Relaxed point defects in W3SSe5 (Cmc21)

Each is one defect in a periodic cell, named by the atoms that it adds and removes. Nearby atoms may have rearranged, and its site needn't be the most stable one. Unless it was free, the lattice is the bulk crystal's, which may come from another functional.

W in place of one S atom (S5Se30W19, charge -2), relaxed in r2SCAN+rVV10:
54
Lattice="-9.8299 0 0 -4.9149 8.5136 0 0 0 -13.0764" pbc="T T T"
Se -8.203 0.908 -11.634
Se -6.533 3.796 -11.628
Se -1.691 0.885 -11.538
Se -3.213 3.738 -11.543
Se -11.409 6.576 -11.54
Se -8.17 6.684 -11.539
S -4.904 0.932 -11.404
S -4.934 6.624 -11.351
W -9.159 3.386 -11.233
W -3.295 1.828 -9.856
W -6.526 1.864 -9.94
W -11.32 4.634 -9.942
W -4.899 4.747 -9.868
W -13.124 7.535 -9.864
W -9.788 7.605 -9.857
W -9.966 1.696 -9.779
W -8.093 4.939 -9.779
W -6.554 7.558 -9.793
Se -3.221 3.788 -8.251
Se -11.446 6.56 -8.254
Se -8.161 0.914 -8.205
Se -4.969 0.967 -8.177
Se -9.755 3.728 -8.198
Se -6.516 3.757 -8.211
Se -4.873 6.581 -8.141
Se -1.756 0.904 -8.043
Se -8.227 6.73 -8.04
Se -6.592 1.925 -4.925
Se -3.311 1.917 -4.94
Se -8.221 4.746 -4.949
Se -11.504 4.761 -4.938
Se -13.137 7.594 -4.946
Se -6.589 7.601 -4.923
S -9.853 1.921 -4.797
S -4.95 4.754 -4.78
S -9.869 7.6 -4.785
W -4.951 0.945 -3.266
W -8.264 0.986 -3.259
W -1.639 1.016 -3.271
W -9.852 3.777 -3.273
W -6.576 3.837 -3.254
W -3.344 3.815 -3.266
W -8.274 6.646 -3.273
W -4.94 6.622 -3.272
W -11.482 6.68 -3.265
Se -6.586 1.919 -1.596
Se -3.314 1.915 -1.601
Se -8.242 4.741 -1.583
Se -11.498 4.755 -1.61
Se -4.94 4.768 -1.559
Se -13.144 7.591 -1.599
Se -9.865 7.601 -1.555
Se -6.587 7.595 -1.627
Se -9.851 1.945 -1.532

W in place of one S atom (S5Se30W19, charge -4, atomic moments summing to 1.8 μB), loosely relaxed in r2SCAN+rVV10:
54
Lattice="-9.8299 0 0 -4.9149 8.5136 0 0 0 -13.0764" pbc="T T T"
W -9.845 3.717 -11.821
Se -8.177 0.913 -11.509
Se -1.619 0.933 -11.504
Se -6.563 3.742 -11.517
Se -3.245 3.727 -11.522
Se -11.439 6.577 -11.516
Se -8.196 6.569 -11.514
S -4.907 0.908 -11.384
S -4.914 6.588 -11.37
W -9.806 1.918 -9.86
W -11.385 4.644 -9.869
W -8.241 4.656 -9.869
W -6.486 1.827 -9.846
W -3.32 1.814 -9.845
W -4.894 4.736 -9.845
W -13.134 7.495 -9.836
W -6.503 7.51 -9.837
W -9.811 7.593 -9.847
Se -8.173 0.902 -8.185
Se -1.628 0.914 -8.183
Se -3.27 3.737 -8.19
Se -6.543 3.753 -8.198
Se -11.452 6.584 -8.192
Se -8.189 6.58 -8.19
Se -4.908 0.904 -8.111
Se -9.819 3.741 -8.145
Se -4.911 6.579 -8.122
S -9.798 1.938 -4.921
Se -6.584 1.937 -4.906
Se -3.262 1.89 -4.909
Se -8.206 4.747 -4.932
Se -11.468 4.768 -4.906
Se -13.128 7.598 -4.936
Se -6.588 7.649 -4.891
S -4.91 4.766 -4.8
S -9.859 7.602 -4.816
W -4.948 0.895 -3.273
W -8.33 1.018 -3.255
W -1.463 1.131 -3.252
W -9.815 3.661 -3.273
W -3.337 3.818 -3.257
W -6.514 3.88 -3.252
W -4.92 6.607 -3.264
W -11.437 6.733 -3.255
W -8.315 6.657 -3.261
Se -6.564 1.932 -1.621
Se -3.289 1.896 -1.61
Se -8.229 4.745 -1.581
Se -11.458 4.762 -1.601
Se -13.141 7.593 -1.586
Se -6.579 7.641 -1.634
Se -4.906 4.78 -1.529
Se -9.856 7.621 -1.521
Se -9.804 2.011 -1.385

W in place of one S atom (S5Se30W19, charge +1, atomic moments summing to 0.9 μB), loosely relaxed in r2SCAN+rVV10:
54
Lattice="-9.8299 0 0 -4.9149 8.5136 0 0 0 -13.0764" pbc="T T T"
W -9.851 3.805 -11.662
Se -1.656 0.976 -11.55
Se -8.228 6.608 -11.552
Se -8.193 0.951 -11.539
Se -3.258 3.747 -11.529
Se -6.571 3.768 -11.542
Se -11.442 6.615 -11.528
S -4.921 0.946 -11.398
S -4.922 6.619 -11.395
W -6.511 1.86 -9.873
W -3.322 1.855 -9.86
W -9.844 1.972 -9.878
W -11.383 4.67 -9.862
W -8.265 4.696 -9.869
W -4.912 4.752 -9.873
W -13.13 7.544 -9.866
W -6.529 7.548 -9.882
W -9.826 7.62 -9.867
Se -8.189 0.948 -8.222
Se -1.651 0.937 -8.207
Se -6.554 3.766 -8.22
Se -3.301 3.768 -8.206
Se -11.466 6.641 -8.212
Se -8.202 6.636 -8.209
Se -4.928 6.618 -8.176
Se -4.923 0.942 -8.139
Se -9.837 3.776 -8.095
Se -6.55 1.897 -4.912
Se -3.27 1.892 -4.912
Se -11.468 4.739 -4.914
Se -8.175 4.735 -4.915
Se -13.097 7.568 -4.91
Se -6.548 7.573 -4.91
S -9.82 1.884 -4.758
S -4.905 4.727 -4.752
S -9.823 7.568 -4.755
W -9.827 3.76 -3.266
W -4.917 0.924 -3.245
W -8.209 0.961 -3.239
W -1.618 0.967 -3.239
W -6.528 3.799 -3.237
W -3.295 3.795 -3.238
W -11.442 6.641 -3.235
W -8.215 6.64 -3.24
W -4.914 6.599 -3.243
Se -6.542 1.892 -1.583
Se -3.275 1.889 -1.582
Se -11.44 4.721 -1.585
Se -8.199 4.723 -1.588
Se -13.102 7.567 -1.582
Se -6.543 7.569 -1.584
Se -9.821 1.912 -1.541
Se -4.905 4.734 -1.539
Se -9.821 7.577 -1.538

W in place of one S atom (S5Se30W19, charge -1, atomic moments summing to 0.8 μB), relaxed in r2SCAN+rVV10:
54
Lattice="-9.8299 0 0 -4.9149 8.5136 0 0 0 -13.0764" pbc="T T T"
Se -8.215 0.913 -11.598
Se -6.546 3.804 -11.596
Se -1.698 0.883 -11.539
Se -3.212 3.736 -11.542
Se -11.406 6.576 -11.543
Se -8.171 6.683 -11.537
S -4.907 0.934 -11.399
W -9.184 3.402 -11.267
S -4.934 6.624 -11.347
W -3.294 1.827 -9.853
W -6.526 1.867 -9.928
W -11.32 4.636 -9.941
W -4.891 4.743 -9.867
W -13.117 7.53 -9.864
W -9.788 7.604 -9.857
W -9.973 1.693 -9.781
W -8.089 4.938 -9.773
W -6.556 7.562 -9.792
Se -11.443 6.557 -8.252
Se -8.162 0.915 -8.208
Se -4.967 0.963 -8.174
Se -9.752 3.726 -8.206
Se -6.509 3.757 -8.207
Se -3.216 3.785 -8.25
Se -4.874 6.583 -8.144
Se -1.752 0.903 -8.043
Se -8.225 6.731 -8.042
Se -6.591 1.925 -4.93
Se -3.314 1.918 -4.939
Se -11.503 4.761 -4.944
Se -8.22 4.754 -4.942
Se -13.136 7.595 -4.942
Se -6.583 7.597 -4.935
S -9.859 1.916 -4.783
S -4.948 4.754 -4.78
S -9.863 7.598 -4.781
W -4.955 0.948 -3.265
W -8.254 0.985 -3.261
W -1.655 0.995 -3.269
W -9.867 3.786 -3.278
W -6.571 3.832 -3.258
W -3.336 3.823 -3.268
W -4.948 6.623 -3.27
W -11.482 6.668 -3.267
W -8.254 6.661 -3.271
Se -9.863 1.934 -1.557
Se -6.585 1.92 -1.602
Se -3.312 1.918 -1.606
Se -11.495 4.756 -1.612
Se -8.239 4.753 -1.602
Se -4.94 4.763 -1.561
Se -13.14 7.589 -1.603
Se -9.861 7.598 -1.562
Se -6.582 7.594 -1.615

W in place of one S atom (S5Se30W19, charge -3, atomic moments summing to 0.8 μB), relaxed in r2SCAN+rVV10:
54
Lattice="-9.8299 0 0 -4.9149 8.5136 0 0 0 -13.0764" pbc="T T T"
Se -8.189 0.913 -11.632
Se -6.536 3.786 -11.618
Se -1.69 0.892 -11.542
Se -3.21 3.74 -11.547
Se -11.406 6.57 -11.543
Se -8.17 6.682 -11.548
S -4.886 0.921 -11.397
W -9.159 3.381 -11.274
S -4.938 6.63 -11.341
W -11.309 4.626 -9.956
W -3.28 1.83 -9.852
W -6.506 1.853 -9.938
W -4.904 4.74 -9.873
W -13.117 7.549 -9.87
W -9.778 7.588 -9.857
W -9.965 1.694 -9.781
W -8.097 4.939 -9.786
W -6.577 7.574 -9.796
Se -3.217 3.794 -8.254
Se -11.448 6.551 -8.261
Se -8.153 0.914 -8.208
Se -4.956 0.956 -8.174
Se -9.751 3.726 -8.207
Se -6.514 3.752 -8.219
Se -4.878 6.587 -8.155
Se -1.751 0.906 -8.038
Se -8.224 6.725 -8.037
Se -8.229 4.739 -4.953
Se -6.594 1.926 -4.919
Se -3.314 1.918 -4.941
Se -11.505 4.763 -4.933
Se -13.143 7.595 -4.945
Se -6.601 7.611 -4.91
S -9.847 1.928 -4.814
S -4.953 4.758 -4.779
S -9.874 7.595 -4.789
W -4.947 0.931 -3.272
W -8.279 0.99 -3.255
W -1.622 1.045 -3.269
W -9.85 3.763 -3.266
W -6.582 3.847 -3.251
W -3.349 3.815 -3.265
W -8.292 6.629 -3.27
W -4.944 6.622 -3.27
W -11.484 6.688 -3.263
Se -6.582 1.918 -1.599
Se -3.322 1.914 -1.597
Se -8.252 4.733 -1.563
Se -11.503 4.759 -1.596
Se -4.943 4.772 -1.556
Se -13.153 7.59 -1.593
Se -6.594 7.603 -1.632
Se -9.847 1.959 -1.504
Se -9.87 7.602 -1.546

W in place of one Se atom (S6Se29W19, charge +2), loosely relaxed in r2SCAN+rVV10:
54
Lattice="-9.8299 0 0 -4.9149 8.5136 0 0 0 -13.0764" pbc="T T T"
Se -8.179 0.969 -11.38
Se -1.658 0.959 -11.382
S -9.83 3.806 -11.351
Se -6.56 3.795 -11.374
Se -3.303 3.777 -11.403
Se -8.194 6.647 -11.374
Se -11.462 6.675 -11.402
S -4.922 0.969 -11.253
S -4.928 6.648 -11.216
W -11.395 4.705 -9.758
W -6.509 1.888 -9.72
W -3.32 1.879 -9.729
W -9.835 2.021 -9.71
W -8.289 4.697 -9.69
W -4.907 4.778 -9.718
W -13.129 7.569 -9.715
W -9.821 7.641 -9.733
W -6.526 7.575 -9.697
Se -8.194 0.989 -8.055
Se -6.565 3.792 -8.052
Se -3.259 3.781 -8.062
Se -11.439 6.637 -8.066
Se -4.923 0.965 -8.001
Se -1.647 1.008 -8.038
W -9.922 3.829 -7.977
Se -8.229 6.638 -8.039
Se -4.916 6.637 -7.997
Se -6.544 1.879 -4.986
Se -3.27 1.872 -4.987
Se -11.43 4.699 -5
Se -8.2 4.701 -4.996
Se -13.095 7.554 -4.988
Se -6.546 7.559 -4.985
S -9.817 1.889 -4.833
S -4.904 4.714 -4.839
S -9.818 7.557 -4.838
W -8.209 0.947 -3.324
W -4.916 0.907 -3.323
W -1.612 0.953 -3.321
W -9.824 3.739 -3.304
W -6.527 3.784 -3.327
W -3.292 3.781 -3.333
W -11.436 6.622 -3.33
W -8.216 6.621 -3.328
W -4.912 6.58 -3.328
Se -6.543 1.881 -1.661
Se -3.27 1.88 -1.663
Se -11.462 4.718 -1.664
Se -8.176 4.717 -1.661
Se -13.095 7.548 -1.667
Se -6.544 7.553 -1.667
Se -9.818 1.871 -1.61
Se -4.901 4.714 -1.625
Se -9.82 7.554 -1.62

W in place of one Se atom (S6Se29W19, charge -2), relaxed in r2SCAN+rVV10:
54
Lattice="-9.8299 0 0 -4.9149 8.5136 0 0 0 -13.0764" pbc="T T T"
Se -8.325 0.905 -11.595
Se -11.438 6.586 -11.456
Se -1.71 0.968 -11.433
Se -6.492 3.727 -11.448
Se -3.259 3.749 -11.436
Se -8.177 6.552 -11.399
S -4.953 6.755 -11.449
S -4.884 0.899 -11.29
S -9.799 3.784 -11.247
W -6.661 1.67 -9.882
W -4.832 4.968 -9.874
W -9.849 1.877 -9.788
W -11.447 4.702 -9.771
W -13.16 7.566 -9.838
W -9.825 7.566 -9.775
W -6.499 7.575 -9.784
W -3.309 1.855 -9.698
W -8.092 4.615 -9.719
W -5.898 3.396 -8.439
Se -8.246 0.907 -8.122
Se -1.637 0.936 -8.087
Se -9.769 3.743 -8.06
Se -11.487 6.617 -8.141
Se -8.135 6.554 -8.113
Se -4.913 6.667 -8.068
Se -4.945 0.906 -7.974
Se -3.302 3.793 -8.022
Se -3.304 1.917 -4.969
Se -6.568 1.951 -4.988
Se -8.204 4.749 -4.962
Se -11.494 4.761 -4.969
Se -6.579 7.597 -4.966
Se -13.131 7.594 -4.947
S -9.853 1.917 -4.814
S -4.944 4.74 -4.825
S -9.851 7.585 -4.808
W -4.96 0.946 -3.303
W -8.234 1.012 -3.29
W -1.637 0.987 -3.295
W -9.869 3.778 -3.298
W -6.536 3.823 -3.281
W -3.333 3.833 -3.297
W -4.961 6.595 -3.293
W -11.464 6.658 -3.29
W -8.236 6.666 -3.294
Se -9.86 1.923 -1.587
Se -6.568 1.92 -1.618
Se -3.307 1.913 -1.642
Se -11.488 4.756 -1.627
Se -8.221 4.753 -1.626
Se -4.931 4.75 -1.565
Se -13.136 7.592 -1.647
Se -9.849 7.594 -1.585
Se -6.575 7.596 -1.627

W in place of one Se atom (S6Se29W19, charge -4), loosely relaxed in r2SCAN+rVV10:
54
Lattice="-9.8299 0 0 -4.9149 8.5136 0 0 0 -13.0764" pbc="T T T"
Se -1.638 0.95 -11.347
Se -3.325 3.793 -11.252
Se -11.467 6.612 -11.325
Se -8.14 0.976 -11.235
Se -6.55 3.787 -11.223
Se -8.171 6.553 -11.248
S -4.965 0.984 -11.098
S -9.767 3.799 -11.085
S -4.922 6.577 -11.098
W -9.827 7.592 -9.663
W -3.278 1.847 -9.631
W -9.851 1.909 -9.632
W -11.432 4.711 -9.647
W -13.114 7.53 -9.634
W -6.511 7.586 -9.635
W -6.502 1.992 -9.494
W -8.107 4.633 -9.477
W -4.998 4.724 -9.516
Se -1.626 0.946 -7.961
Se -8.216 0.959 -7.972
Se -3.312 3.745 -7.961
Se -11.448 6.611 -7.985
Se -8.173 6.638 -7.968
Se -4.889 0.938 -7.914
Se -9.838 3.744 -7.902
Se -4.959 6.617 -7.906
W -6.426 3.877 -6.872
Se -6.534 1.872 -5.362
Se -8.218 4.772 -5.364
S -4.914 4.712 -5.15
Se -3.266 1.872 -5.101
Se -11.469 4.754 -5.061
Se -13.098 7.581 -5.076
Se -6.565 7.593 -5.098
S -9.838 1.898 -4.979
S -9.804 7.592 -4.963
W -6.53 3.811 -3.604
W -3.36 3.762 -3.456
W -4.97 6.574 -3.454
W -4.901 0.931 -3.426
W -8.254 1.015 -3.438
W -1.604 0.979 -3.411
W -9.818 3.719 -3.435
W -11.403 6.696 -3.429
W -8.204 6.666 -3.421
Se -6.562 1.965 -1.848
Se -11.486 4.74 -1.806
Se -8.142 4.704 -1.85
Se -4.977 4.705 -1.794
Se -13.126 7.569 -1.8
Se -6.539 7.577 -1.756
Se -9.83 1.909 -1.703
Se -3.277 1.898 -1.748
Se -9.807 7.595 -1.69

W in place of one Se atom (S6Se29W19, charge +1, atomic moments summing to 0.9 μB), loosely relaxed in r2SCAN+rVV10:
54
Lattice="-9.8299 0 0 -4.9149 8.5136 0 0 0 -13.0764" pbc="T T T"
Se -8.184 0.968 -11.388
Se -1.657 0.957 -11.4
S -9.837 3.809 -11.356
Se -6.56 3.797 -11.386
Se -3.306 3.786 -11.404
Se -8.192 6.65 -11.395
Se -11.474 6.672 -11.402
S -4.924 0.968 -11.269
S -4.929 6.65 -11.225
W -11.372 4.69 -9.756
W -6.512 1.89 -9.73
W -3.323 1.88 -9.737
W -9.845 2.018 -9.741
W -8.289 4.707 -9.726
W -4.912 4.779 -9.73
W -13.131 7.573 -9.725
W -9.825 7.639 -9.74
W -6.529 7.576 -9.708
Se -8.202 0.999 -8.069
Se -1.642 1.022 -8.054
Se -6.577 3.797 -8.069
Se -3.254 3.779 -8.083
Se -11.432 6.628 -8.084
Se -8.238 6.625 -8.056
Se -4.924 0.964 -8.014
Se -4.918 6.639 -8.01
W -9.895 3.815 -7.919
Se -6.545 1.879 -4.979
Se -3.268 1.872 -4.979
Se -11.432 4.7 -4.986
Se -8.197 4.701 -4.982
Se -13.096 7.553 -4.98
Se -6.544 7.559 -4.977
S -9.818 1.888 -4.822
S -4.903 4.714 -4.829
S -9.818 7.555 -4.829
W -8.208 0.946 -3.314
W -4.915 0.907 -3.316
W -1.612 0.951 -3.31
W -9.823 3.74 -3.292
W -6.525 3.784 -3.316
W -3.291 3.78 -3.321
W -11.436 6.622 -3.32
W -8.213 6.621 -3.317
W -4.911 6.581 -3.317
Se -6.542 1.881 -1.651
Se -3.27 1.879 -1.653
Se -11.461 4.719 -1.652
Se -13.094 7.549 -1.656
Se -6.542 7.552 -1.655
Se -9.817 1.87 -1.6
Se -8.175 4.718 -1.648
Se -4.9 4.715 -1.613
Se -9.819 7.555 -1.611

W in place of one Se atom (S6Se29W19, charge -1, atomic moments summing to 0.8 μB), relaxed in r2SCAN+rVV10:
54
Lattice="-9.8299 0 0 -4.9149 8.5136 0 0 0 -13.0764" pbc="T T T"
Se -8.319 0.905 -11.592
Se -11.439 6.587 -11.457
S -4.949 6.757 -11.455
Se -1.702 0.969 -11.439
Se -6.489 3.723 -11.443
Se -3.267 3.751 -11.436
Se -8.168 6.545 -11.402
S -4.878 0.887 -11.303
S -9.796 3.783 -11.253
W -6.646 1.662 -9.89
W -4.839 4.981 -9.876
W -9.847 1.881 -9.789
W -11.44 4.699 -9.776
W -13.163 7.565 -9.841
W -9.812 7.558 -9.778
W -6.494 7.576 -9.789
W -3.315 1.847 -9.718
W -8.095 4.611 -9.72
W -5.927 3.419 -8.405
Se -8.241 0.91 -8.129
Se -1.642 0.94 -8.095
Se -9.771 3.741 -8.061
Se -3.314 3.796 -8.066
Se -11.486 6.615 -8.148
Se -8.128 6.551 -8.116
Se -4.914 6.678 -8.068
Se -4.956 0.907 -8.011
Se -6.579 1.937 -4.965
Se -3.304 1.918 -4.961
Se -8.206 4.75 -4.957
Se -11.491 4.76 -4.961
Se -13.127 7.591 -4.952
Se -6.578 7.594 -4.957
S -9.852 1.916 -4.804
S -4.944 4.753 -4.802
S -9.85 7.587 -4.802
W -4.951 0.946 -3.296
W -8.241 0.989 -3.287
W -1.646 0.988 -3.291
W -9.86 3.785 -3.293
W -6.556 3.825 -3.276
W -3.327 3.826 -3.291
W -4.948 6.62 -3.287
W -11.47 6.66 -3.286
W -8.239 6.659 -3.289
Se -9.858 1.922 -1.587
Se -6.573 1.914 -1.623
Se -3.306 1.916 -1.633
Se -11.488 4.753 -1.625
Se -8.219 4.753 -1.62
Se -4.932 4.757 -1.576
Se -13.129 7.589 -1.629
Se -9.849 7.596 -1.583
Se -6.576 7.596 -1.625

One Se vacancy (S16Se79W48, charge -2), relaxed in r2SCAN+rVV10:
143
Lattice="-9.8299 -11.3515 0 9.8299 -11.3515 0 -9.8299 0 13.0764" pbc="T T T"
Se -1.644 -21.775 1.551
Se -3.21 -18.877 1.618
S 0.005 -18.928 1.59
Se -1.638 -16.057 1.572
Se 1.646 -16.058 1.575
Se -6.547 -13.234 1.616
Se -3.271 -13.228 1.615
Se 3.277 -13.23 1.614
Se 6.554 -13.236 1.618
Se -8.185 -10.418 1.555
Se -1.64 -10.375 1.615
Se 1.647 -10.376 1.615
Se -6.607 -7.524 1.614
Se -3.294 -7.545 1.619
Se 3.305 -7.546 1.618
Se -1.645 -4.717 1.629
Se 1.653 -4.716 1.63
S 0.004 -13.199 1.748
S -4.894 -16.064 1.78
S -4.917 -10.382 1.756
S 4.921 -10.386 1.753
S 0.005 -7.539 1.781
S -4.928 -4.713 1.781
S 0.003 -1.888 1.764
W -9.838 -9.383 3.125
W -3.256 -20.832 3.246
W -1.397 -17.919 3.219
W 1.415 -17.929 3.218
W 0.001 -15.077 3.244
W -6.568 -9.469 3.247
W -4.878 -17.929 3.278
W -6.513 -15.128 3.296
W -3.268 -15.138 3.285
W 3.278 -15.138 3.286
W -11.437 -12.284 3.27
W -8.217 -12.286 3.27
W -1.613 -12.284 3.278
W 1.62 -12.285 3.279
W -4.912 -12.247 3.278
W 4.916 -12.248 3.278
W -3.31 -9.45 3.284
W 3.317 -9.451 3.284
W 0.003 -9.41 3.284
W -4.944 -6.578 3.279
W -1.627 -6.623 3.296
W 1.637 -6.624 3.296
W -3.309 -3.779 3.296
W 0.003 -3.745 3.288
Se -3.106 -18.883 4.87
Se -1.556 -16.097 4.947
Se 1.563 -16.101 4.942
Se -6.552 -13.205 4.945
Se -3.269 -13.226 4.94
Se 3.276 -13.228 4.941
Se -1.641 -10.381 4.943
Se 1.648 -10.382 4.942
Se -11.392 -10.308 4.897
Se -8.268 -10.303 4.889
Se -6.71 -7.53 4.874
Se -3.271 -1.855 4.945
Se -6.506 -18.904 4.951
Se -8.181 -16.062 4.951
Se -4.88 -16.077 4.99
Se -9.826 -13.216 4.978
Se 0.004 -13.229 4.97
Se -4.949 -10.373 4.971
Se 4.954 -10.376 4.972
Se -3.313 -7.552 4.951
Se 0.005 -7.551 4.992
Se -4.94 -4.725 4.99
Se -1.64 -4.711 4.951
Se -6.553 -20.802 8.134
Se -8.189 -17.963 8.136
Se -6.555 -15.126 8.136
Se -3.273 -15.128 8.137
Se -11.468 -12.287 8.136
Se -8.191 -12.286 8.137
Se -1.639 -12.289 8.135
Se 1.639 -12.289 8.135
Se -6.558 -9.451 8.135
Se -3.276 -9.45 8.134
Se -13.101 -9.45 8.135
Se -11.463 -6.618 8.138
Se -8.197 -6.617 8.138
Se -1.64 -6.612 8.136
Se -6.557 -3.777 8.137
Se -3.275 -3.774 8.136
S -4.911 -17.968 8.291
S -9.83 -15.129 8.286
S 0 -15.132 8.294
S -14.744 -12.292 8.29
S -4.916 -12.291 8.291
S 0 -9.453 8.29
S -9.829 -9.449 8.295
S -4.918 -6.617 8.291
W -9.829 -18.937 9.804
W -6.528 -18.898 9.807
W -11.443 -16.058 9.808
W -8.215 -16.058 9.808
W -4.915 -16.101 9.804
W -9.829 -13.265 9.804
W 0.001 -13.263 9.804
W -13.128 -13.222 9.808
W -6.531 -13.223 9.809
W -3.299 -13.222 9.808
W -14.743 -10.424 9.803
W -11.444 -10.383 9.811
W -8.215 -10.382 9.811
W -4.916 -10.424 9.803
W -1.616 -10.385 9.807
W 1.617 -10.385 9.807
W -9.829 -7.586 9.814
W -13.126 -7.548 9.811
W -6.533 -7.548 9.811
W -3.3 -7.547 9.807
W -11.444 -4.712 9.811
W -8.215 -4.712 9.811
W -4.914 -4.749 9.804
W -6.53 -1.87 9.808
Se -9.83 -20.801 11.511
Se -11.466 -17.966 11.469
Se -8.193 -17.966 11.469
Se -4.916 -17.964 11.514
Se -13.109 -15.129 11.471
Se -9.83 -15.124 11.515
Se -6.551 -15.129 11.471
Se -3.28 -15.129 11.469
Se -14.744 -12.286 11.513
Se -11.466 -12.291 11.471
Se -8.194 -12.292 11.471
Se -4.916 -12.286 11.512
Se -1.635 -12.292 11.469
Se -16.379 -9.452 11.469
Se -13.11 -9.454 11.472
Se -9.83 -9.45 11.52
Se -6.55 -9.454 11.473
Se -3.28 -9.452 11.469
Se -11.468 -6.615 11.476
Se -8.192 -6.615 11.476
Se -4.913 -6.612 11.514
Se -9.83 -3.773 11.515
Se -6.549 -3.778 11.469
Se -8.194 -0.94 11.47

One S vacancy (S15Se80W48, charge -2), relaxed in r2SCAN+rVV10:
143
Lattice="-9.8299 -11.3515 0 9.8299 -11.3515 0 -9.8299 0 13.0764" pbc="T T T"
Se -1.671 -21.699 1.57
Se -3.243 -18.979 1.567
Se -1.595 -16.23 1.639
Se 1.602 -16.179 1.619
Se -3.274 -13.279 1.57
Se 3.243 -13.275 1.584
Se -6.575 -13.228 1.566
Se 6.536 -13.241 1.575
Se -1.662 -10.427 1.58
Se 1.618 -10.431 1.582
Se -8.287 -10.302 1.635
Se -6.652 -7.555 1.626
Se -3.311 -7.584 1.579
Se 3.27 -7.589 1.572
Se -1.658 -4.739 1.57
Se 1.628 -4.738 1.566
S -4.913 -16.1 1.722
S -0.016 -13.288 1.742
S -4.951 -10.405 1.739
S 4.893 -10.42 1.737
S -0.019 -7.582 1.725
S -4.937 -4.742 1.741
S -0.017 -1.877 1.722
W -4.919 -17.97 3.237
W -6.54 -15.152 3.229
W -3.304 -15.181 3.245
W -8.238 -12.301 3.242
W -4.922 -12.287 3.234
W -1.631 -12.337 3.248
W 4.888 -12.286 3.245
W -3.322 -9.489 3.248
W 3.277 -9.491 3.249
W -0.02 -9.449 3.241
W -1.635 -6.647 3.24
W 1.603 -6.647 3.234
W -3.313 -3.801 3.243
W -0.015 -3.758 3.229
W -1.635 -0.952 3.243
W -3.333 -20.842 3.274
W -1.578 -18.204 3.285
W 3.281 -15.17 3.266
W 0.023 -15.142 3.272
W 1.588 -12.333 3.255
W -6.544 -9.448 3.273
W -9.984 -9.301 3.283
W -4.933 -6.603 3.261
W -8.24 -6.646 3.385
Se -6.565 -18.926 4.9
Se -3.301 -18.926 4.935
Se -1.646 -16.166 4.886
Se -8.204 -16.084 4.887
Se -4.926 -16.098 4.932
Se -3.291 -13.275 4.902
Se 3.261 -13.257 4.915
Se -9.843 -13.245 4.934
Se -6.57 -13.244 4.892
Se -11.48 -10.418 4.933
Se -8.262 -10.378 4.888
Se -1.656 -10.423 4.903
Se 1.611 -10.42 4.909
Se -3.288 -7.578 4.908
Se -0.014 -7.579 4.94
Se -1.643 -4.734 4.896
Se -3.291 -1.895 4.903
Se 1.642 -16.077 4.965
Se -0.024 -13.271 4.964
Se -4.937 -10.431 4.954
Se 4.88 -10.431 4.966
Se -6.54 -7.571 4.959
Se -4.916 -4.737 4.961
Se -9.819 -7.572 5.081
Se -6.558 -20.808 8.133
Se -8.193 -17.969 8.128
Se -6.559 -15.133 8.131
Se -3.278 -15.134 8.13
Se -11.475 -12.294 8.135
Se -8.196 -12.294 8.13
Se -1.645 -12.297 8.131
Se 1.636 -12.294 8.134
Se -13.112 -9.457 8.135
Se -6.562 -9.458 8.133
Se -3.281 -9.456 8.128
Se -11.477 -6.619 8.136
Se -8.194 -6.617 8.137
Se -1.646 -6.616 8.128
Se -6.557 -3.778 8.138
Se -3.279 -3.779 8.135
S -4.919 -17.973 8.289
S -9.833 -15.133 8.287
S -0.004 -15.134 8.291
S -14.748 -12.295 8.293
S -4.92 -12.299 8.286
S -9.837 -9.458 8.291
S -0.004 -9.461 8.283
S -4.919 -6.619 8.287
W -9.834 -18.942 9.792
W -6.537 -18.904 9.805
W -11.448 -16.066 9.804
W -8.219 -16.067 9.804
W -4.917 -16.104 9.8
W -9.832 -13.267 9.803
W -0.004 -13.265 9.802
W -13.132 -13.228 9.81
W -6.537 -13.229 9.803
W -3.303 -13.231 9.804
W -14.749 -10.427 9.806
W -11.453 -10.39 9.808
W -8.221 -10.393 9.805
W -4.919 -10.429 9.798
W -1.622 -10.389 9.8
W 1.612 -10.389 9.805
W -13.134 -7.555 9.809
W -9.835 -7.591 9.803
W -6.534 -7.552 9.806
W -3.303 -7.554 9.802
W -4.917 -4.753 9.804
W -11.452 -4.714 9.807
W -8.217 -4.714 9.809
W -6.536 -1.874 9.81
Se -9.837 -20.802 11.504
Se -11.468 -17.975 11.462
Se -8.202 -17.973 11.464
Se -4.923 -17.967 11.511
Se -13.109 -15.138 11.469
Se -9.833 -15.132 11.513
Se -6.556 -15.136 11.466
Se -3.285 -15.134 11.468
Se -14.748 -12.291 11.514
Se -11.469 -12.297 11.471
Se -8.197 -12.298 11.467
Se -4.92 -12.292 11.507
Se -1.642 -12.294 11.465
Se -16.388 -9.456 11.472
Se -13.114 -9.459 11.473
Se -9.835 -9.454 11.512
Se -6.556 -9.461 11.465
Se -3.284 -9.459 11.462
Se -11.471 -6.621 11.469
Se -8.198 -6.622 11.468
Se -4.916 -6.618 11.511
Se -9.835 -3.776 11.511
Se -6.553 -3.782 11.47
Se -8.201 -0.94 11.47
